Relaxed crystal structures

Ba2Sr6Ag (Fm-3m), relaxed in r2SCAN+rVV10:
{"group": "Fm-3m", "cell": {"a": 12.488}, "sites": [["Ba", "8c", 0.25, 0.25, 0.25], ["Sr", "24e", 0.253, 0, 0], ["Ag", "4a", 0, 0, 0]]}

YFe4Ge2 (Pnnm), relaxed in r2SCAN+rVV10:
{"group": "Pnnm", "cell": {"a": 6.679, "b": 7.722, "c": 4.046}, "sites": [["Y", "2a", 0, 0, 0], ["Fe", "4g", 0.1425, 0.378, 0], ["Fe", "4g", 0.4418, 0.1465, 0], ["Ge", "4g", 0.2513, 0.6849, 0]]}

Mn3FeGe2 (Ibam), relaxed in r2SCAN+rVV10:
{"group": "Ibam", "cell": {"a": 5.199, "b": 12.734, "c": 5.2}, "sites": [["Mn", "4a", 0, 0, 0.25], ["Mn", "8j", 0.2474, 0.3296, 0], ["Fe", "4b", 0.5, 0, 0.25], ["Ge", "8j", 0.2482, 0.1329, 0]]}

Mn3FeGe2 (Amm2), relaxed in r2SCAN+rVV10:
{"group": "Amm2", "cell": {"a": 5.279, "b": 4.117, "c": 7.543}, "sites": [["Mn", "2a", 0, 0, 0], ["Mn", "4c", 0.2539, 0, 0.3171], ["Fe", "2b", 0.5, 0, 0.6432], ["Ge", "2a", 0, 0, 0.673], ["Ge", "2b", 0.5, 0, 0.9799]]}

Mn3FeGe2 (Amm2), no spin, relaxed in r2SCAN+rVV10:
{"group": "Amm2", "cell": {"a": 4.581, "b": 3.918, "c": 7.781}, "sites": [["Mn", "2a", 0, 0, 0], ["Mn", "4c", 0.2587, 0, 0.2908], ["Fe", "2b", 0.5, 0, 0.5903], ["Ge", "2a", 0, 0, 0.6758], ["Ge", "2b", 0.5, 0, 0.9181]]}

Mn3FeGe2 (Ibam), no spin, relaxed in r2SCAN+rVV10:
{"group": "Ibam", "cell": {"a": 4.942, "b": 11.753, "c": 4.938}, "sites": [["Mn", "4a", 0, 0, 0.25], ["Mn", "8j", 0.2657, 0.3474, 0], ["Fe", "4b", 0.5, 0, 0.25], ["Ge", "8j", 0.2641, 0.145, 0]]}

WMn2B (Cmcm), relaxed in r2SCAN+rVV10:
{"group": "Cmcm", "cell": {"a": 3.084, "b": 8.514, "c": 6.544}, "sites": [["W", "4c", 0, 0.0582, 0.25], ["Mn", "8f", 0, 0.3539, 0.0536], ["B", "4c", 0, 0.7677, 0.25]]}

Ta2Fe3Ge (P63/mmc), relaxed in r2SCAN+rVV10:
{"group": "P6_3/mmc", "cell": {"a": 4.825, "c": 8.029}, "sites": [["Ta", "4f", "1/3", "2/3", 0.0648], ["Fe", "6h", 0.8279, 0.6558, 0.25], ["Ge", "2a", 0, 0, 0]]}
